Relaxed structures from a DFT study of these cases, among others:
- the etch reaction LaF3(s) + 3 Hacac(g) → La(acac)3(g) + 3 HF(g) of bulk LaF3 (P-3c1)
- the reaction La(acac)2* + F* + Sn(acac)2(g) → La(acac)3* + SnF(acac)(g) at a top La atom (originally bonded to 9 F) on LaF3(0001)
- the reaction La* + 3 F* + 3 Sn(acac)2(g) → La vacancy + La(acac)3(g) + 3 SnF(acac)(g) at a top La atom (originally bonded to 9 F) on LaF3(0001)
- the reaction La(acac)3* → La vacancy + La(acac)3(g) at a top La atom (originally bonded to 9 F) on LaF3(0001)
- a top La atom (originally bonded to 9 F) carrying 2 acac (the surface has 2 F fewer) on LaF3(0001)
- a top La atom (originally bonded to 9 F) carrying 3 acac (the surface has 3 F fewer) on LaF3(0001)
- the reaction La(acac)2* + F* + Hacac(g) → La(acac)3* + HF(g) at a top La atom (originally bonded to 9 F) on LaF3(0001)
- the reaction La* + 3 F* → La vacancy + LaF3(g) at a top La atom (originally bonded to 9 F) on LaF3(0001)

They can include metastable forms and reference structures, such as a clean host or a free molecule. Learned potentials proposed many of the starting structures, and made any amorphous part.

A slab (C15F78H21La27O6), relaxed in r2SCAN+rVV10 with the first 24 atoms held:
147
Lattice="12.3864 0 0 6.1932 10.727 0 0 0 30" pbc="T T F"
F 9.851 0.834 6.003
F 6.738 0.966 6.004
F 1.99 1.778 6.003
F 3.66 4.408 6.004
F 12.938 4.535 6
F 8.18 5.353 6.004
F 9.845 7.982 6
F 6.738 8.114 6.003
F 14.376 8.937 6
F 10.323 3.577 6.57
F 16.513 7.152 6.57
F 10.322 10.725 6.57
F 0 0 7.025
F 6.193 3.575 7.03
F 12.386 7.151 7.018
La 8.314 2.275 7.205
La 4.007 2.389 7.205
La 12.455 2.486 7.204
La 14.505 5.848 7.205
La 10.198 5.968 7.205
La 6.259 6.062 7.205
La 8.312 9.424 7.204
La 16.392 9.543 7.204
La 12.455 9.638 7.205
F 8.259 0.004 7.991
F 2.069 3.576 7.997
F 8.252 7.147 7.996
F 2.26 0.885 8.447
F 5.832 1.177 8.448
F 10.48 1.516 8.394
F 8.458 4.463 8.401
F 12.027 4.751 8.393
F 4.297 5.074 8.422
F 14.627 8.048 8.397
F 5.843 8.334 8.408
F 10.494 8.657 8.43
F 8.16 2.109 9.611
F 12.663 2.443 9.586
F 3.944 2.595 9.634
F 14.341 5.689 9.596
F 6.489 6.008 9.626
F 10.138 6.173 9.596
F 8.181 9.241 9.622
F 12.682 9.609 9.619
F 16.298 9.767 9.594
F 4.132 7.157 10.35
F 4.121 -0.001 10.476
F 10.324 3.566 10.456
F 12.402 7.162 10.642
F 6.188 10.707 10.614
F 6.18 3.593 10.69
La 10.285 1.19 10.785
La 12.389 4.741 10.783
La 4.074 4.771 10.838
La 8.292 4.783 10.801
La 6.215 8.295 10.82
La 14.482 8.38 10.808
La 2.087 1.222 10.894
La 6.187 1.164 10.903
La 10.291 8.356 10.872
F 2.067 3.569 11.221
F 8.246 0 11.321
F 8.257 7.162 11.268
F 12.162 2.258 12.015
F 10.533 5.79 12.036
F 14.683 6.252 12.042
F 16.695 9.253 12.036
F 4.327 2.118 12.146
F 8.269 2.638 12.063
F 5.748 5.963 12.12
F 12.085 9.522 12.096
F 8.328 9.866 12.12
F 12.961 4.47 13.122
F 8.183 5.331 13.122
F 9.968 0.946 13.158
F 6.467 8.171 13.285
F 9.959 8.221 13.349
F 14.48 8.636 13.268
F 3.684 4.465 13.376
F 6.437 1.027 13.527
F 2.112 1.636 13.513
F 12.394 7.022 13.621
F 12.318 0.078 13.78
F 6.278 3.623 13.8
F 10.306 3.621 13.751
La 12.335 2.49 14.392
La 10.215 6.01 14.441
La 14.367 5.952 14.39
F 4.126 7.122 14.424
La 16.536 9.574 14.382
F 10.316 10.716 14.395
La 8.348 2.325 14.451
La 6.262 5.923 14.453
La 12.382 9.315 14.541
La 8.106 9.617 14.578
La 4.336 2.418 14.656
F 14.538 10.635 15.092
F 8.158 7.211 15.177
F 8.457 4.528 15.515
F 12.046 4.884 15.461
F 10.471 1.573 15.599
O 14.382 3.586 15.624
F 14.067 7.833 15.72
F 5.919 8.899 15.738
F 4.759 4.707 15.783
F 11.055 7.746 15.769
O 1.022 0.931 16.03
O 6.538 2.322 16.16
O 9.06 9.664 16.713
O 12.297 10.341 16.671
O 3.806 1.677 16.892
C 14.025 3.677 16.868
C 13.114 1.357 17.184
H 13.668 5.751 17.226
H 15.384 5.257 17.286
C 6.824 2.327 17.416
C 13.335 2.698 17.578
C 14.363 4.968 17.554
H 7.97 4.106 17.66
H 6.238 4.336 17.746
C 12.851 10.596 17.764
C 9.366 9.678 17.935
H 6.542 10.12 17.911
H 11.365 0.501 17.953
C 12.443 0.417 18.135
C 3.769 1.385 18.116
C 7.048 3.67 18.051
H 13.801 8.741 18.108
C 6.971 1.18 18.188
H 10.053 7.701 18.162
H 8.337 7.89 18.476
C 3.533 0.103 18.647
H 13.039 2.959 18.585
H 4.282 3.412 18.604
H 14.281 4.899 18.636
C 9.314 8.35 18.642
C 13.161 9.432 18.663
H 12.233 8.898 18.878
C 3.984 2.5 19.117
H 7.099 3.611 19.137
H 12.64 0.667 19.176
H 7.313 1.308 19.207
H 13.644 9.726 19.593
H 3.053 2.685 19.661
H 9.517 8.421 19.709
H 9.845 10.726 19.72
H 4.743 2.226 19.85

A slab (C15F78H21La27O6), relaxed in r2SCAN+rVV10 with the first 24 atoms held:
147
Lattice="12.3864 0 0 6.1932 10.727 0 0 0 30" pbc="T T F"
F 9.851 0.834 6.003
F 6.738 0.966 6.004
F 1.99 1.778 6.003
F 3.66 4.408 6.004
F 12.938 4.535 6
F 8.18 5.353 6.004
F 9.845 7.982 6
F 6.738 8.114 6.003
F 14.376 8.937 6
F 10.323 3.577 6.57
F 16.513 7.152 6.57
F 10.322 10.725 6.57
F 0 0 7.025
F 6.193 3.575 7.03
F 12.386 7.151 7.018
La 8.314 2.275 7.205
La 4.007 2.389 7.205
La 12.455 2.486 7.204
La 14.505 5.848 7.205
La 10.198 5.968 7.205
La 6.259 6.062 7.205
La 8.312 9.424 7.204
La 16.392 9.543 7.204
La 12.455 9.638 7.205
F 8.26 0.003 7.993
F 2.069 3.577 7.999
F 8.252 7.146 7.997
F 2.26 0.886 8.447
F 5.834 1.177 8.447
F 10.478 1.515 8.393
F 8.458 4.464 8.402
F 12.028 4.75 8.394
F 4.296 5.075 8.421
F 14.628 8.05 8.397
F 5.844 8.333 8.407
F 10.493 8.657 8.429
F 8.158 2.112 9.611
F 12.661 2.438 9.586
F 3.948 2.597 9.633
F 14.338 5.693 9.598
F 6.488 6.005 9.626
F 10.142 6.174 9.598
F 8.177 9.243 9.622
F 12.681 9.604 9.619
F 16.303 9.767 9.596
F 4.132 7.156 10.346
F 4.121 0.001 10.464
F 10.323 3.565 10.454
F 6.189 10.706 10.626
F 6.179 3.593 10.698
F 12.402 7.163 10.654
La 10.286 1.191 10.785
La 12.387 4.742 10.784
La 4.073 4.772 10.837
La 8.292 4.783 10.802
La 6.213 8.293 10.818
La 14.484 8.38 10.807
La 2.089 1.222 10.893
La 6.186 1.163 10.9
La 10.29 8.36 10.872
F 2.066 3.569 11.217
F 8.246 0 11.316
F 8.258 7.161 11.265
F 12.159 2.261 12.016
F 10.533 5.784 12.039
F 14.688 6.254 12.045
F 16.694 9.245 12.039
F 4.323 2.109 12.145
F 8.271 2.639 12.064
F 5.746 5.963 12.122
F 12.076 9.531 12.096
F 8.344 9.868 12.121
F 12.965 4.468 13.123
F 8.183 5.332 13.125
F 9.963 0.942 13.155
F 6.482 8.169 13.28
F 14.472 8.648 13.263
F 3.68 4.456 13.372
F 9.965 8.218 13.355
F 6.434 1.033 13.53
F 2.11 1.635 13.513
F 12.398 7.017 13.625
F 12.315 0.074 13.782
F 6.278 3.628 13.805
F 10.306 3.615 13.753
La 12.336 2.487 14.393
La 14.372 5.947 14.391
La 10.217 6.006 14.443
F 4.125 7.123 14.404
La 16.528 9.575 14.384
F 10.315 10.716 14.396
La 8.347 2.326 14.451
La 6.262 5.93 14.453
La 12.378 9.312 14.54
La 8.107 9.615 14.576
La 4.338 2.416 14.654
F 14.532 10.638 15.095
F 8.162 7.209 15.183
F 8.464 4.523 15.52
F 12.046 4.876 15.463
F 10.472 1.563 15.599
O 14.382 3.582 15.627
F 14.082 7.837 15.714
F 5.915 8.883 15.732
F 4.75 4.719 15.779
F 11.062 7.738 15.775
O 1.024 0.926 16.031
O 6.535 2.325 16.163
O 9.063 9.665 16.712
O 12.288 10.348 16.663
O 3.808 1.679 16.893
C 14.02 3.674 16.869
C 13.111 1.352 17.183
H 13.654 5.747 17.218
H 15.371 5.26 17.289
C 6.819 2.327 17.419
C 13.33 2.694 17.578
C 14.35 4.968 17.553
H 7.963 4.107 17.661
H 6.231 4.333 17.753
C 12.836 10.596 17.761
H 11.355 0.506 17.948
C 9.35 9.684 17.938
H 6.525 10.115 17.903
C 12.433 0.413 18.131
C 3.764 1.389 18.117
C 7.044 3.669 18.055
H 13.806 8.753 18.113
C 6.96 1.178 18.189
H 9.965 7.681 18.166
H 8.265 7.94 18.513
C 3.519 0.108 18.65
H 13.029 2.955 18.584
H 4.27 3.417 18.606
H 14.262 4.905 18.636
C 9.263 8.362 18.655
C 13.136 9.426 18.656
H 12.211 8.874 18.832
C 3.975 2.505 19.119
H 7.098 3.61 19.141
H 12.63 0.658 19.173
H 7.298 1.302 19.21
H 13.584 9.716 19.605
H 3.626 0.007 19.723
H 3.045 2.685 19.663
H 9.489 8.432 19.718
H 4.736 2.233 19.851

A slab (C15F78H21La27O6), relaxed in r2SCAN+rVV10 with the first 24 atoms held:
147
Lattice="12.3864 0 0 6.1932 10.727 0 0 0 30" pbc="T T F"
F 9.851 0.834 6.003
F 6.738 0.966 6.004
F 1.99 1.778 6.003
F 3.66 4.408 6.004
F 12.938 4.535 6
F 8.18 5.353 6.004
F 9.845 7.982 6
F 6.738 8.114 6.003
F 14.376 8.937 6
F 10.323 3.577 6.57
F 16.513 7.152 6.57
F 10.322 10.725 6.57
F 0 0 7.025
F 6.193 3.575 7.03
F 12.386 7.151 7.018
La 8.314 2.275 7.205
La 4.007 2.389 7.205
La 12.455 2.486 7.204
La 14.505 5.848 7.205
La 10.198 5.968 7.205
La 6.259 6.062 7.205
La 8.312 9.424 7.204
La 16.392 9.543 7.204
La 12.455 9.638 7.205
F 8.257 0.001 7.987
F 2.066 3.567 7.982
F 8.255 7.151 8
F 2.251 0.892 8.441
F 5.821 1.184 8.439
F 10.493 1.525 8.427
F 8.448 4.459 8.402
F 12.024 4.753 8.423
F 4.301 5.078 8.422
F 14.637 8.038 8.413
F 5.832 8.334 8.407
F 10.499 8.648 8.389
F 8.179 2.098 9.618
F 12.67 2.475 9.615
F 3.906 2.608 9.63
F 14.383 5.635 9.588
F 6.463 6.021 9.599
F 10.116 6.144 9.605
F 8.189 9.256 9.613
F 12.68 9.632 9.617
F 16.293 9.765 9.599
F 12.423 7.157 10.497
F 16.511 7.159 10.478
F 10.32 10.72 10.479
F 6.165 3.561 10.617
F 10.334 3.584 10.566
F 6.201 10.725 10.557
La 10.317 1.198 10.849
La 4.078 4.765 10.844
La 8.255 4.792 10.799
La 6.212 8.316 10.803
La 10.322 8.329 10.792
La 14.467 8.403 10.82
La 6.189 1.158 10.896
La 2.092 1.261 10.853
La 12.422 4.75 10.856
F 8.251 7.166 11.195
F 14.446 3.574 11.304
F 8.272 0.017 11.351
F 14.473 6.222 12.011
F 16.742 9.406 12.04
F 4.298 2.123 12.142
F 12.239 2.21 12.094
F 8.233 2.665 12.07
F 5.91 5.802 12.072
F 10.674 5.91 12.085
F 12.125 9.397 12.091
F 8.278 9.972 12.118
F 8.211 5.343 13.129
F 9.853 8.134 13.125
F 6.602 8.233 13.218
F 6.574 1.029 13.346
F 10.13 1.013 13.302
F 3.619 4.361 13.299
F 12.848 4.588 13.33
F 14.396 8.63 13.264
F 10.231 3.676 13.621
F 4.202 7.114 13.584
F 2.03 1.634 13.74
F 4.234 0.062 13.965
F 6.149 3.59 14.284
La 8.321 2.393 14.437
La 14.608 6.015 14.396
F 12.439 7.111 14.402
La 16.532 9.408 14.416
La 8.381 9.561 14.446
F 6.201 10.701 14.414
La 12.175 2.526 14.55
La 10.199 6.016 14.459
La 6.245 6.065 14.455
La 12.438 9.575 14.571
La 4.094 2.388 14.731
F 14.6 10.673 15.058
F 8.2 7.257 15.201
F 8.369 4.604 15.513
F 10.425 8.515 15.489
F 4.342 5.264 15.573
F 11.513 4.649 15.73
F 15.071 7.947 15.671
F 5.684 8.141 15.677
F 10.182 1.982 15.782
O 14.13 3.824 15.778
O 6.23 1.181 16.02
O 3.033 0.44 16.201
O 12.783 1.4 16.67
O 12.676 9.147 16.924
C 13.902 4.119 17.028
O 4.086 2.841 17.128
H 6.456 3.496 17.06
H 13.646 6.248 17.065
C 6.748 1.363 17.189
H 15.343 5.704 17.184
H 8.135 2.995 17.334
C 2.993 0.156 17.449
H 9.229 8.757 17.374
H 7.594 9.449 17.407
C 14.317 5.486 17.488
C 7.088 2.78 17.579
C 12.788 1.999 17.771
C 8.609 9.544 17.813
C 13.174 9.705 17.932
C 13.281 3.309 17.963
C 7.11 0.371 18.095
C 3.907 2.311 18.254
C 3.429 1.003 18.46
H 14.24 5.586 18.568
H 14.542 8.257 18.631
H 6.993 2.926 18.655
H 11.095 1.294 18.808
H 12.492 0.236 18.938
C 12.181 1.28 18.945
H 8.557 9.393 18.89
H 7.55 0.714 19.022
H 13.174 3.726 18.955
C 13.675 8.796 19.022
H 4.683 4.08 19.179
H 12.908 8.054 19.249
H 3.338 0.658 19.481
C 4.188 3.157 19.472
H 12.425 1.739 19.902
H 13.961 9.328 19.928
H 3.242 3.402 19.962
H 4.797 2.613 20.196

A slab (C15F78H21La27O6), relaxed in r2SCAN+rVV10 with the first 24 atoms held:
147
Lattice="12.3864 0 0 6.1932 10.727 0 0 0 30" pbc="T T F"
F 9.851 0.834 6.003
F 6.738 0.966 6.004
F 1.99 1.778 6.003
F 3.66 4.408 6.004
F 12.938 4.535 6
F 8.18 5.353 6.004
F 9.845 7.982 6
F 6.738 8.114 6.003
F 14.376 8.937 6
F 10.323 3.577 6.57
F 16.513 7.152 6.57
F 10.322 10.725 6.57
F 0 0 7.025
F 6.193 3.575 7.03
F 12.386 7.151 7.018
La 8.314 2.275 7.205
La 4.007 2.389 7.205
La 12.455 2.486 7.204
La 14.505 5.848 7.205
La 10.198 5.968 7.205
La 6.259 6.062 7.205
La 8.312 9.424 7.204
La 16.392 9.543 7.204
La 12.455 9.638 7.205
F 8.256 0.002 7.986
F 2.067 3.567 7.982
F 8.254 7.151 8
F 2.25 0.892 8.441
F 5.819 1.184 8.44
F 10.493 1.526 8.427
F 8.448 4.458 8.402
F 12.026 4.756 8.422
F 4.302 5.076 8.421
F 14.635 8.038 8.412
F 5.831 8.334 8.409
F 10.501 8.646 8.389
F 8.18 2.099 9.621
F 12.67 2.484 9.617
F 3.905 2.605 9.632
F 14.389 5.633 9.589
F 6.46 6.02 9.599
F 10.116 6.138 9.607
F 8.194 9.253 9.611
F 12.679 9.637 9.62
F 16.282 9.763 9.599
F 0.005 -0.001 10.521
F 12.426 7.157 10.479
F 16.513 7.162 10.486
F 10.316 10.717 10.491
F 6.163 3.559 10.613
F 10.335 3.585 10.578
La 10.317 1.196 10.849
La 4.078 4.766 10.843
La 8.251 4.79 10.799
La 6.217 8.321 10.804
La 10.326 8.323 10.791
La 14.466 8.405 10.82
La 6.185 1.157 10.898
La 2.086 1.262 10.851
La 12.424 4.754 10.856
F 8.251 7.162 11.191
F 14.448 3.574 11.305
F 8.27 0.019 11.353
F 14.465 6.223 12.013
F 16.755 9.42 12.037
F 4.298 2.122 12.146
F 12.247 2.189 12.095
F 8.228 2.667 12.072
F 5.912 5.797 12.072
F 10.687 5.922 12.088
F 12.126 9.387 12.094
F 8.247 9.974 12.114
F 8.213 5.344 13.129
F 9.836 8.136 13.119
F 6.598 8.228 13.22
F 10.127 1.017 13.305
F 3.626 4.361 13.302
F 12.857 4.576 13.327
F 14.402 8.643 13.257
F 6.568 1.031 13.35
F 10.236 3.678 13.619
F 4.197 7.115 13.581
F 2.032 1.628 13.743
F 4.235 0.05 13.959
F 6.152 3.591 14.293
La 8.325 2.398 14.436
La 14.608 6.007 14.398
F 12.443 7.111 14.387
La 16.528 9.409 14.414
La 8.375 9.561 14.442
F 6.197 10.699 14.417
La 10.198 6.022 14.463
La 6.241 6.065 14.455
La 12.177 2.525 14.551
La 12.442 9.57 14.576
La 4.102 2.374 14.726
F 14.6 10.678 15.061
F 8.192 7.259 15.204
F 8.379 4.606 15.513
F 10.428 8.501 15.485
F 4.341 5.274 15.577
F 11.521 4.659 15.725
F 15.055 7.949 15.664
F 5.672 8.14 15.679
F 10.183 1.99 15.785
O 14.128 3.824 15.784
O 6.222 1.176 16.019
O 3.029 0.438 16.189
O 12.778 1.403 16.672
O 12.681 9.15 16.93
H 6.453 3.498 17.04
C 13.901 4.118 17.034
O 4.084 2.829 17.125
H 13.658 6.249 17.075
C 6.752 1.365 17.181
H 15.352 5.694 17.188
H 8.132 3.003 17.333
C 2.976 0.151 17.437
H 9.179 8.752 17.358
H 7.554 9.472 17.369
C 14.325 5.482 17.495
C 7.083 2.785 17.567
C 12.772 2.004 17.772
C 8.565 9.548 17.79
C 13.215 9.711 17.918
C 13.272 3.311 17.967
C 7.14 0.378 18.081
C 3.907 2.295 18.249
C 3.42 0.989 18.451
H 6.977 2.936 18.641
H 14.252 5.581 18.576
H 14.646 8.296 18.554
H 11.064 1.285 18.775
H 12.473 0.249 18.947
C 12.147 1.289 18.938
H 8.493 9.395 18.865
H 7.603 0.725 18.995
H 13.162 3.729 18.958
C 13.779 8.807 18.981
H 4.694 4.056 19.181
H 13.043 8.041 19.23
H 3.325 0.641 19.471
C 4.197 3.132 19.47
H 12.362 1.759 19.897
H 14.083 9.341 19.88
H 3.255 3.376 19.969
H 4.809 2.581 20.186

A molecule (C15H21LaO6), relaxed in r2SCAN+rVV10:
43
C15H21LaO6
La 0.004 0.001 0.001
O 0.855 0.079 -2.244
C 1.159 -0.737 -3.167
C 1.646 -0.129 -4.453
C 1.068 -2.131 -3.056
C 0.62 -2.807 -1.912
C 0.576 -4.31 -1.912
O 0.236 -2.237 -0.846
H 1.907 -0.874 -5.201
H 2.513 0.5 -4.245
H 0.868 0.528 -4.849
H 1.363 -2.725 -3.91
H 1.2 -4.681 -1.098
H 0.909 -4.743 -2.853
H -0.445 -4.635 -1.7
O -1.749 -0.649 1.511
C -2.988 -0.43 1.669
C -3.644 -1.135 2.823
C -3.757 0.41 0.849
C -3.255 1.112 -0.256
C -4.179 1.99 -1.054
O -2.05 1.066 -0.65
H -3.128 -0.864 3.745
H -4.703 -0.902 2.915
H -3.518 -2.212 2.696
H -4.805 0.524 1.086
H -3.792 3.011 -1.045
H -4.173 1.66 -2.094
H -5.199 1.985 -0.676
O 1.022 2.102 0.573
C 1.934 2.53 1.345
C 2.195 4.01 1.306
C 2.687 1.721 2.209
C 2.537 0.332 2.324
C 3.404 -0.427 3.29
O 1.706 -0.358 1.659
H 2.446 4.297 0.283
H 2.993 4.317 1.978
H 1.275 4.539 1.565
H 3.434 2.2 2.825
H 3.984 -1.169 2.738
H 2.765 -0.978 3.983
H 4.078 0.218 3.849
